Relaxed structures from a DFT study of Pd on W's site at the 1/2⟨111⟩ 71° mixed dislocation in W (Im-3m)

They can include metastable forms and reference structures, such as a clean host or a free molecule. Learned potentials proposed many of the starting structures, and made any amorphous part.

The defect in the dipole's cell (PdW608), relaxed in PBEsol with the first 426 atoms held:
609
Lattice="37.532 0 -0.4553 1.2473 31.2353 0.4388 0 0 8.1959" pbc="T T T"
W 36.922 8.81 -0.157
W 33.022 10.916 -0.154
W 36.726 13.341 -0.213
W 25.342 1.913 -0.13
W 33.29 2.059 -0.055
W 29.279 4.149 -0.1
W 21.42 4.219 -0.142
W 37.208 4.397 -0.07
W 25.363 6.362 -0.116
W 33.159 6.452 -0.11
W 17.566 6.561 -0.118
W 29.231 8.595 -0.12
W 21.526 8.669 -0.101
W 25.385 10.83 -0.106
W 17.797 11.057 -0.054
W 29.192 13.066 -0.135
W 21.614 13.177 -0.065
W 37.399 0.061 0.01
W 13.908 8.953 -0.039
W 6.756 9.249 0.12
W 10.371 11.446 0.058
W 2.994 11.273 0.212
W 26.29 24.372 0.174
W 22.369 26.709 0.159
W 22.564 31.059 0.244
W 3.523 6.744 0.343
W 26.559 28.706 0.284
W 30.724 26.583 0.443
W 30.574 30.956 0.372
W 3.838 2.419 0.469
W 34.691 28.949 0.456
W 7.907 4.784 0.565
W 35.304 20.107 0.642
W 34.958 24.601 0.555
W 20.04 2.066 0.737
W 11.978 2.424 0.666
W 35.546 11.012 0.735
W 35.432 15.554 0.689
W 31.661 17.626 0.715
W 31.445 22.164 0.694
W 27.98 1.911 0.811
W 24.043 4.155 0.781
W 31.907 4.207 0.823
W 16.131 4.413 0.751
W 27.957 6.356 0.797
W 20.171 6.474 0.792
W 35.771 6.537 0.798
W 12.288 6.76 0.789
W 24.091 8.611 0.802
W 31.803 8.641 0.783
W 16.423 8.842 0.838
W 27.934 10.818 0.79
W 20.313 10.959 0.836
W 24.13 13.098 0.822
W 31.718 13.124 0.751
W 27.919 15.289 0.785
W 24.166 17.601 0.849
W 27.91 19.725 0.782
W 35.968 2.169 0.872
W 12.826 11.303 0.92
W 20.399 15.504 0.876
W 24.369 22.143 0.865
W 9.076 9.259 1.008
W 1.271 26.945 0.972
W 5.451 11.428 1.072
W 1.678 13.475 1.123
W 1.591 18.018 1.079
W 25.101 26.576 1.12
W 21.138 28.942 1.104
W 1.912 8.925 1.174
W 25.244 30.956 1.188
W 2.36 4.516 1.311
W 6.277 6.861 1.318
W 29.261 28.708 1.277
W 33.258 31.059 1.315
W 2.561 0.18 1.399
W 6.558 2.53 1.437
W 29.542 24.377 1.395
W 33.459 26.722 1.402
W 37.383 29.07 1.386
W 37.806 20.226 1.523
W 33.908 22.313 1.539
W 37.581 24.701 1.46
W 14.682 2.297 1.61
W 10.719 4.663 1.593
W 34.229 13.221 1.635
W 37.92 15.684 1.569
W 34.142 17.763 1.59
W 30.37 19.81 1.641
W 22.698 1.971 1.667
W 30.627 1.967 1.747
W 26.66 4.128 1.707
W 18.784 4.309 1.671
W 34.549 4.293 1.742
W 22.768 6.404 1.702
W 30.556 6.389 1.712
W 14.949 6.658 1.708
W 26.66 8.584 1.707
W 18.968 8.748 1.732
W 34.368 8.715 1.682
W 30.483 10.849 1.685
W 22.843 10.88 1.731
W 26.659 13.057 1.709
W 30.436 15.331 1.663
W 26.661 17.521 1.716
W 26.745 21.979 1.705
W 11.452 9.096 1.848
W 15.3 11.17 1.795
W 19.111 13.28 1.779
W 22.894 15.396 1.759
W 22.994 19.936 1.793
W 7.911 11.514 1.931
W 23.532 24.479 1.924
W 4.376 9.074 2.019
W 4.16 13.613 1.998
W 23.842 28.814 2.048
W 19.877 31.177 2.043
W 0.517 11.131 2.072
W 27.912 26.455 2.149
W 27.909 30.916 2.146
W 0.861 6.637 2.158
W 31.981 28.82 2.245
W 35.952 31.177 2.249
W 1.129 2.289 2.257
W 5.096 4.655 2.27
W 36.144 26.841 2.329
W 9.261 2.533 2.429
W 36.43 22.428 2.415
W 32.297 24.494 2.371
W 17.369 2.176 2.541
W 9.531 6.867 2.54
W 36.726 13.341 2.519
W 32.94 15.429 2.542
W 36.627 17.897 2.471
W 32.826 19.965 2.501
W 25.342 1.913 2.602
W 29.279 4.149 2.632
W 21.42 4.219 2.59
W 13.451 4.529 2.555
W 25.363 6.362 2.616
W 33.159 6.452 2.622
W 17.566 6.561 2.614
W 29.231 8.595 2.612
W 21.526 8.669 2.631
W 36.922 8.81 2.575
W 25.385 10.83 2.626
W 33.022 10.916 2.578
W 29.192 13.066 2.597
W 25.4 15.314 2.639
W 29.167 17.53 2.582
W 29.065 21.989 2.593
W 37.399 0.061 2.742
W 33.29 2.059 2.677
W 37.208 4.397 2.662
W 13.908 8.953 2.693
W 17.797 11.057 2.678
W 21.614 13.177 2.667
W 21.683 17.723 2.705
W 25.449 19.793 2.655
W 10.371 11.446 2.79
W 2.529 29.18 2.769
W 6.756 9.249 2.852
W 2.994 11.273 2.944
W 2.88 15.809 2.904
W 26.289 24.372 2.905
W 22.369 26.709 2.891
W 26.559 28.706 3.016
W 22.564 31.059 2.976
W 3.523 6.744 3.075
W 30.574 30.956 3.104
W 3.838 2.419 3.201
W 30.724 26.583 3.175
W 34.69 28.949 3.188
W 7.907 4.784 3.297
W 34.958 24.601 3.287
W 11.978 2.424 3.398
W 35.432 15.554 3.421
W 31.661 17.626 3.447
W 35.304 20.107 3.374
W 31.445 22.164 3.426
W 27.98 1.911 3.543
W 20.04 2.066 3.469
W 24.043 4.155 3.513
W 16.131 4.413 3.483
W 27.957 6.356 3.529
W 20.171 6.474 3.524
W 35.771 6.537 3.53
W 12.288 6.76 3.521
W 24.091 8.611 3.534
W 31.803 8.641 3.515
W 27.934 10.818 3.522
W 35.546 11.012 3.467
W 31.718 13.124 3.483
W 27.919 15.289 3.517
W 27.909 19.725 3.514
W 35.968 2.169 3.604
W 31.907 4.207 3.555
W 16.423 8.842 3.57
W 20.313 10.959 3.568
W 24.13 13.098 3.554
W 20.399 15.504 3.608
W 24.166 17.601 3.581
W 24.369 22.143 3.597
W 9.076 9.259 3.741
W 12.826 11.303 3.652
W 1.271 26.945 3.704
W 5.451 11.428 3.804
W 1.591 18.018 3.811
W 21.138 28.942 3.835
W 1.912 8.925 3.906
W 1.678 13.475 3.855
W 25.101 26.576 3.852
W 25.244 30.956 3.92
W 2.36 4.516 4.043
W 6.277 6.861 4.05
W 29.261 28.708 4.009
W 33.258 31.059 4.047
W 2.561 0.18 4.131
W 29.542 24.378 4.127
W 33.459 26.722 4.134
W 37.383 29.07 4.118
W 6.558 2.53 4.169
W 37.581 24.701 4.192
W 14.682 2.297 4.342
W 10.719 4.663 4.325
W 37.92 15.684 4.301
W 34.142 17.763 4.322
W 37.806 20.226 4.255
W 33.908 22.313 4.271
W 22.698 1.971 4.399
W 26.66 4.128 4.439
W 18.784 4.309 4.403
W 22.768 6.404 4.434
W 30.556 6.389 4.444
W 14.949 6.658 4.44
W 26.66 8.584 4.439
W 34.368 8.715 4.414
W 30.483 10.849 4.417
W 26.659 13.057 4.441
W 34.229 13.221 4.367
W 30.436 15.331 4.395
W 26.661 17.521 4.448
W 30.37 19.81 4.373
W 26.745 21.979 4.436
W 30.627 1.967 4.479
W 34.549 4.293 4.474
W 18.968 8.748 4.464
W 22.843 10.88 4.463
W 15.3 11.17 4.526
W 19.111 13.28 4.511
W 22.894 15.396 4.491
W 22.995 19.936 4.525
W 11.452 9.096 4.58
W 7.911 11.514 4.663
W 4.16 13.613 4.73
W 23.532 24.479 4.656
W 4.376 9.074 4.751
W 0.517 11.131 4.804
W 23.842 28.814 4.78
W 19.877 31.177 4.775
W 0.861 6.637 4.89
W 27.912 26.455 4.881
W 27.908 30.916 4.878
W 1.129 2.289 4.989
W 5.096 4.655 5.002
W 31.981 28.82 4.977
W 35.952 31.177 4.981
W 36.43 22.428 5.147
W 32.297 24.494 5.102
W 36.144 26.841 5.061
W 9.261 2.533 5.161
W 36.627 17.897 5.203
W 32.826 19.965 5.233
W 25.342 1.913 5.334
W 17.369 2.176 5.273
W 21.42 4.219 5.322
W 13.451 4.529 5.287
W 25.363 6.362 5.348
W 17.566 6.561 5.346
W 9.53 6.866 5.272
W 29.231 8.595 5.344
W 36.922 8.81 5.307
W 33.022 10.916 5.31
W 29.192 13.066 5.329
W 36.726 13.341 5.251
W 32.94 15.429 5.274
W 29.167 17.53 5.314
W 29.065 21.989 5.325
W 33.29 2.059 5.409
W 29.279 4.149 5.364
W 37.207 4.397 5.394
W 33.159 6.452 5.354
W 21.526 8.669 5.363
W 13.908 8.953 5.425
W 25.385 10.83 5.358
W 17.797 11.057 5.41
W 21.614 13.177 5.399
W 25.4 15.314 5.371
W 21.683 17.723 5.437
W 25.449 19.793 5.387
W 37.399 0.061 5.474
W 10.371 11.446 5.522
W 2.529 29.18 5.501
W 6.756 9.249 5.584
W 2.88 15.809 5.636
W 26.29 24.372 5.637
W 22.369 26.709 5.623
W 2.994 11.273 5.676
W 26.559 28.706 5.748
W 22.564 31.059 5.708
W 3.523 6.744 5.807
W 30.574 30.956 5.836
W 3.838 2.419 5.933
W 30.724 26.583 5.907
W 34.69 28.949 5.92
W 7.907 4.784 6.029
W 34.958 24.601 6.019
W 11.978 2.424 6.13
W 35.304 20.107 6.106
W 20.04 2.066 6.201
W 24.043 4.155 6.245
W 16.131 4.413 6.215
W 31.803 8.641 6.246
W 35.546 11.012 6.199
W 31.718 13.124 6.215
W 27.919 15.289 6.249
W 35.432 15.554 6.153
W 31.661 17.626 6.179
W 27.909 19.725 6.246
W 31.445 22.164 6.158
W 27.98 1.911 6.275
W 35.968 2.169 6.336
W 31.907 4.207 6.287
W 27.957 6.356 6.261
W 20.171 6.474 6.256
W 35.771 6.537 6.262
W 12.288 6.76 6.253
W 24.091 8.611 6.266
W 16.423 8.842 6.302
W 27.934 10.818 6.254
W 20.313 10.959 6.3
W 24.13 13.098 6.286
W 20.399 15.504 6.34
W 24.166 17.601 6.313
W 24.369 22.143 6.329
W 12.826 11.303 6.384
W 1.271 26.945 6.436
W 9.076 9.26 6.472
W 5.451 11.428 6.536
W 1.591 18.018 6.543
W 1.912 8.925 6.638
W 1.678 13.475 6.587
W 25.101 26.576 6.584
W 21.138 28.942 6.567
W 29.261 28.708 6.741
W 25.244 30.956 6.652
W 2.36 4.516 6.775
W 6.277 6.861 6.782
W 33.258 31.059 6.779
W 2.561 0.18 6.863
W 6.558 2.53 6.901
W 29.542 24.377 6.859
W 37.581 24.701 6.924
W 33.459 26.722 6.866
W 37.383 29.07 6.85
W 37.92 15.684 7.033
W 37.806 20.226 6.987
W 33.908 22.313 7.003
W 22.698 1.971 7.132
W 14.682 2.297 7.074
W 18.784 4.309 7.135
W 10.719 4.663 7.057
W 34.368 8.715 7.146
W 30.483 10.849 7.149
W 34.229 13.221 7.099
W 30.436 15.331 7.127
W 34.142 17.763 7.054
W 30.37 19.81 7.105
W 30.627 1.967 7.211
W 26.66 4.128 7.171
W 34.549 4.293 7.206
W 22.768 6.404 7.166
W 30.556 6.389 7.176
W 14.949 6.658 7.172
W 26.66 8.584 7.171
W 18.968 8.748 7.196
W 22.843 10.88 7.195
W 26.659 13.057 7.173
W 19.111 13.28 7.243
W 22.894 15.396 7.223
W 26.661 17.521 7.18
W 26.745 21.979 7.169
W 11.452 9.096 7.312
W 15.3 11.17 7.259
W 22.995 19.936 7.257
W 7.911 11.514 7.395
W 23.532 24.479 7.388
W 4.376 9.074 7.483
W 0.517 11.131 7.536
W 4.16 13.613 7.462
W 23.842 28.814 7.512
W 19.877 31.177 7.507
W 0.861 6.637 7.622
W 27.912 26.455 7.613
W 27.909 30.916 7.61
W 1.129 2.289 7.721
W 5.096 4.655 7.734
W 31.981 28.82 7.709
W 35.952 31.177 7.713
W 32.297 24.494 7.835
W 36.144 26.841 7.793
W 9.261 2.532 7.893
W 36.627 17.897 7.935
W 36.43 22.428 7.879
W 17.369 2.176 8.005
W 13.451 4.529 8.019
W 9.531 6.866 8.004
W 32.94 15.429 8.006
W 29.167 17.53 8.046
W 32.826 19.965 7.965
W 25.4 15.314 8.103
W 25.449 19.793 8.119
W 29.065 21.989 8.057
W 21.683 17.723 8.169
W 2.529 29.18 8.234
W 2.88 15.809 8.368
W 6.654 13.709 0.131
W 7.911 0.323 0.568
W 15.943 0.061 0.672
W 16.619 13.394 0.893
W 16.708 17.96 0.935
W 20.521 20.069 0.919
W 9.159 13.717 0.997
W 12.927 15.845 0.955
W 9.159 18.175 1.007
W 5.34 20.392 1.029
W 12.965 20.385 0.966
W 1.453 22.523 1.032
W 16.859 22.491 0.985
W 9.19 22.654 0.987
W 20.873 24.581 1.006
W 5.266 24.849 1.002
W 13.037 24.81 0.992
W 17.035 26.929 1.043
W 9.155 27.117 1.01
W 5.193 29.273 0.968
W 13.122 29.265 1.046
W 5.385 15.907 1.051
W 10.575 0.281 1.525
W 15.421 15.735 1.838
W 19.2 17.847 1.821
W 11.654 13.639 1.864
W 7.903 15.951 1.93
W 11.692 18.142 1.893
W 15.506 20.278 1.88
W 7.886 20.422 1.926
W 19.397 22.396 1.877
W 4.018 22.598 1.931
W 11.729 22.627 1.935
W 15.649 24.767 1.925
W 7.863 24.881 1.918
W 3.914 27.032 1.891
W 11.779 27.083 1.934
W 7.841 29.326 1.904
W 4.104 18.115 1.963
W 19.688 26.826 1.962
W 15.78 29.173 1.978
W 5.246 0.281 2.342
W 13.255 0.179 2.469
W 14.136 13.516 2.74
W 17.91 15.621 2.723
W 10.42 15.925 2.807
W 14.202 18.07 2.775
W 6.63 18.173 2.849
W 18.024 20.183 2.768
W 10.436 20.41 2.818
W 21.912 22.286 2.753
W 6.599 22.644 2.83
W 14.293 22.57 2.814
W 18.255 24.677 2.832
W 2.662 24.787 2.824
W 10.457 24.877 2.828
W 6.541 27.091 2.814
W 10.478 29.326 2.843
W 6.654 13.709 2.863
W 2.8 20.323 2.868
W 14.395 27.011 2.85
W 18.451 29.062 2.905
W 7.912 0.322 3.3
W 15.943 0.061 3.404
W 16.619 13.394 3.624
W 9.161 13.718 3.728
W 12.927 15.843 3.686
W 16.709 17.959 3.666
W 9.167 18.191 3.741
W 20.52 20.069 3.651
W 12.977 20.359 3.717
W 16.842 22.491 3.719
W 9.161 22.655 3.74
W 20.87 24.581 3.738
W 5.264 24.85 3.734
W 13.052 24.834 3.746
W 9.166 27.102 3.744
W 5.194 29.271 3.7
W 5.385 15.909 3.783
W 5.338 20.391 3.761
W 1.453 22.523 3.765
W 17.037 26.93 3.776
W 13.122 29.267 3.779
W 10.576 0.281 4.258
W 11.655 13.639 4.596
W 15.42 15.736 4.569
W 19.2 17.847 4.554
W 11.69 18.142 4.623
W 15.507 20.28 4.609
W 19.398 22.396 4.607
W 11.73 22.629 4.619
W 7.864 24.884 4.646
W 3.914 27.032 4.623
W 7.84 29.328 4.635
W 7.902 15.95 4.661
W 4.104 18.115 4.695
W 7.888 20.42 4.654
W 4.019 22.598 4.662
W 15.65 24.763 4.653
W 19.688 26.826 4.695
W 11.774 27.084 4.662
W 15.78 29.172 4.708
W 5.246 0.282 5.074
W 13.256 0.181 5.201
W 14.137 13.514 5.472
W 17.91 15.619 5.455
W 10.42 15.927 5.538
W 14.211 18.053 5.508
W 18.021 20.184 5.5
W 21.912 22.286 5.485
W 6.543 27.09 5.546
W 6.654 13.709 5.595
W 6.631 18.175 5.581
W 2.798 20.323 5.6
W 10.448 20.436 5.571
W 6.582 22.644 5.563
W 14.264 22.571 5.567
W 18.253 24.676 5.564
W 2.66 24.787 5.555
W 10.472 24.851 5.581
W 14.405 27.026 5.585
W 18.452 29.064 5.637
W 10.478 29.324 5.576
W 7.912 0.322 6.032
W 15.942 0.061 6.136
W 16.62 13.394 6.356
W 12.926 15.845 6.42
W 16.708 17.961 6.4
W 20.52 20.069 6.383
W 12.991 20.333 6.441
W 16.853 22.491 6.443
W 5.194 29.271 6.432
W 9.16 13.719 6.461
W 5.385 15.909 6.515
W 9.162 18.181 6.466
W 5.34 20.391 6.493
W 1.453 22.523 6.497
W 9.128 22.657 6.462
W 20.87 24.581 6.47
W 5.266 24.85 6.466
W 13.069 24.864 6.467
W 17.036 26.929 6.507
W 9.159 27.111 6.469
W 13.121 29.266 6.511
W 10.575 0.282 6.99
W 11.655 13.639 7.328
W 15.421 15.734 7.301
W 19.2 17.847 7.286
W 15.505 20.28 7.342
W 19.398 22.396 7.341
W 7.902 15.95 7.393
W 4.103 18.115 7.427
W 11.691 18.141 7.356
W 7.889 20.422 7.388
W 4.017 22.598 7.394
Pd 11.732 22.628 7.374
W 15.649 24.764 7.387
W 7.864 24.882 7.38
W 19.689 26.826 7.427
W 3.913 27.032 7.355
W 11.777 27.082 7.396
W 15.781 29.173 7.441
W 7.839 29.328 7.367
W 5.246 0.281 7.806
W 13.255 0.179 7.933
W 14.136 13.516 8.204
W 17.91 15.62 8.187
W 14.207 18.061 8.245
W 18.022 20.183 8.232
W 21.912 22.286 8.216
W 10.421 15.927 8.27
W 6.63 18.175 8.312
W 2.8 20.323 8.332
W 10.42 20.383 8.29
W 6.588 22.644 8.3
W 14.328 22.572 8.288
W 18.253 24.678 8.295
W 2.662 24.787 8.288
W 10.442 24.904 8.302
W 14.402 27.02 8.322
W 6.542 27.089 8.278
W 10.479 29.324 8.307
W 18.451 29.062 8.369

The defect in the perfect supercell (PdW215), relaxed in PBEsol with the first 36 atoms held:
216
Lattice="20.6059 0 -0.9107 11.5908 20.0759 0 0 0 8.1959" pbc="T T T"
W 7.727 8.923 0
W 11.591 11.153 0
W 23.182 13.384 0
W 19.318 15.615 0
W 10.303 8.923 0.911
W 6.439 11.153 0.911
W 18.03 13.384 0.911
W 21.894 15.615 0.911
W 9.015 6.692 1.821
W 9.015 11.153 1.821
W 20.606 13.384 1.821
W 20.606 17.845 1.821
W 7.727 8.923 2.732
W 11.591 11.153 2.732
W 23.182 13.384 2.732
W 19.318 15.615 2.732
W 10.303 8.923 3.643
W 6.439 11.153 3.643
W 18.03 13.384 3.643
W 21.894 15.615 3.643
W 9.015 6.692 4.553
W 9.015 11.153 4.553
W 20.606 13.384 4.553
W 20.606 17.845 4.553
W 7.727 8.923 5.464
W 11.591 11.153 5.464
W 23.182 13.384 5.464
W 19.318 15.615 5.464
W 10.303 8.923 6.375
W 6.439 11.153 6.375
W 18.03 13.384 6.375
W 21.894 15.615 6.375
W 9.015 6.692 7.285
W 9.015 11.153 7.285
W 20.606 13.384 7.285
W 20.606 17.845 7.285
W 7.727 0 0
W 15.455 0.001 0
W 3.865 2.23 -0.002
W 11.591 2.231 -0.001
Pd 19.318 2.228 -0.001
W 7.727 4.461 0
W 15.455 4.461 -0.001
W 3.863 6.69 0
W 11.591 6.692 0
W 19.318 6.69 0
W 15.454 8.923 0
W 23.182 8.923 0
W 19.318 11.153 0
W 7.728 13.384 0
W 15.454 13.384 0
W 11.59 15.616 0
W 27.045 15.614 0
W 15.453 17.847 0
W 23.182 17.846 0
W 2.575 0 0.911
W 10.304 0 0.91
W 6.439 2.231 0.911
W 14.165 2.231 0.913
W 2.575 4.46 0.911
W 10.304 4.461 0.91
W 18.016 4.489 0.919
W 6.439 6.692 0.91
W 14.168 6.691 0.91
W 21.894 6.691 0.913
W 18.031 8.922 0.91
W 14.167 11.153 0.91
W 21.893 11.153 0.911
W 10.303 13.384 0.911
W 25.758 13.385 0.91
W 14.167 15.615 0.911
W 10.303 17.848 0.911
W 18.03 17.846 0.91
W 25.758 17.847 0.91
W 29.605 20.052 0.918
W 5.151 0 1.821
W 12.88 0.001 1.821
W 20.592 0.026 1.802
W 1.316 2.232 1.829
W 9.015 2.231 1.821
W 16.769 2.232 1.804
W 20.592 4.438 1.804
W 5.15 4.461 1.821
W 12.88 4.46 1.822
W 16.738 6.697 1.824
W 5.151 8.922 1.821
W 12.878 8.924 1.822
W 20.606 8.92 1.821
W 16.742 11.153 1.821
W 24.469 11.153 1.822
W 12.879 13.384 1.822
W 9.015 15.616 1.821
W 16.742 15.615 1.821
W 24.469 15.614 1.822
W 12.879 17.844 1.823
W 28.329 17.839 1.824
W 7.728 0 2.732
W 15.454 0.002 2.733
W 3.87 2.23 2.735
W 11.591 2.231 2.733
W 7.728 4.461 2.732
W 15.454 4.46 2.733
W 3.862 6.69 2.732
W 11.592 6.692 2.732
W 19.319 6.692 2.734
W 15.455 8.922 2.734
W 23.182 8.923 2.732
W 19.318 11.153 2.731
W 7.727 13.383 2.733
W 15.454 13.384 2.732
W 11.59 15.617 2.732
W 27.046 15.616 2.734
W 15.453 17.846 2.732
W 23.183 17.846 2.732
W 19.316 2.23 2.755
W 2.576 -0.002 3.644
W 10.304 0 3.643
W 18.03 0.001 3.641
W 6.439 2.231 3.643
W 14.174 2.231 3.638
W 2.576 4.463 3.644
W 10.303 4.461 3.642
W 18.031 4.461 3.64
W 6.439 6.691 3.643
W 14.166 6.694 3.643
W 21.89 6.683 3.638
W 18.03 8.922 3.642
W 14.167 11.152 3.643
W 21.892 11.152 3.643
W 10.303 13.386 3.643
W 25.758 13.385 3.642
W 14.166 15.615 3.642
W 10.304 17.846 3.645
W 18.03 17.846 3.642
W 25.757 17.845 3.643
W 12.874 17.854 4.548
W 5.151 0.001 4.553
W 12.879 0.001 4.553
W 1.288 2.231 4.552
W 9.015 2.231 4.553
W 16.742 2.231 4.555
W 5.151 4.461 4.553
W 12.879 4.461 4.553
W 20.606 4.46 4.555
W 16.747 6.683 4.559
W 5.151 8.921 4.553
W 12.879 8.921 4.553
W 20.606 8.923 4.553
W 16.743 11.153 4.553
W 24.469 11.152 4.554
W 12.878 13.385 4.553
W 9.015 15.614 4.553
W 16.742 15.616 4.553
W 24.47 15.617 4.553
W 28.337 17.855 4.558
W 19.32 2.232 5.44
W -0.001 0.001 5.466
W 7.727 0 5.464
W 15.455 -0.001 5.463
W 3.856 2.23 5.468
W 11.591 2.231 5.464
W 7.726 4.461 5.464
W 15.454 4.463 5.463
W 3.864 6.692 5.464
W 11.591 6.691 5.464
W 19.317 6.691 5.462
W 15.455 8.923 5.464
W 23.181 8.921 5.462
W 19.318 11.152 5.464
W 7.729 13.385 5.464
W 15.454 13.385 5.464
W 11.591 15.615 5.464
W 27.045 15.614 5.464
W 15.455 17.844 5.463
W 23.182 17.846 5.464
W 2.576 0.001 6.373
W 10.303 0 6.374
W 18.044 0.024 6.392
W 6.439 2.23 6.373
W 14.16 2.231 6.372
W 21.868 2.229 6.392
W 18.044 4.436 6.394
W 2.576 4.459 6.374
W 10.302 4.461 6.374
W 6.438 6.691 6.375
W 14.168 6.691 6.374
W 21.898 6.698 6.372
W 18.031 8.92 6.375
W 14.167 11.153 6.374
W 21.894 11.154 6.374
W 10.303 13.384 6.375
W 25.758 13.384 6.374
W 14.166 15.615 6.373
W 10.302 17.846 6.373
W 18.029 17.846 6.375
W 25.759 17.847 6.375
W 5.15 0.001 7.285
W 12.88 0 7.286
W 9.015 2.231 7.285
W 16.714 2.23 7.277
W 5.15 4.46 7.285
W 12.88 4.461 7.286
W 20.621 4.485 7.278
W 16.742 6.693 7.283
W 5.152 8.923 7.285
W 12.879 8.922 7.286
W 20.605 8.921 7.286
W 16.742 11.153 7.285
W 24.469 11.152 7.286
W 12.879 13.384 7.286
W 9.015 15.617 7.286
W 16.743 15.613 7.285
W 24.47 15.616 7.285
W 12.883 17.84 7.283
W 28.333 17.846 7.283
W 11.606 20.048 8.187
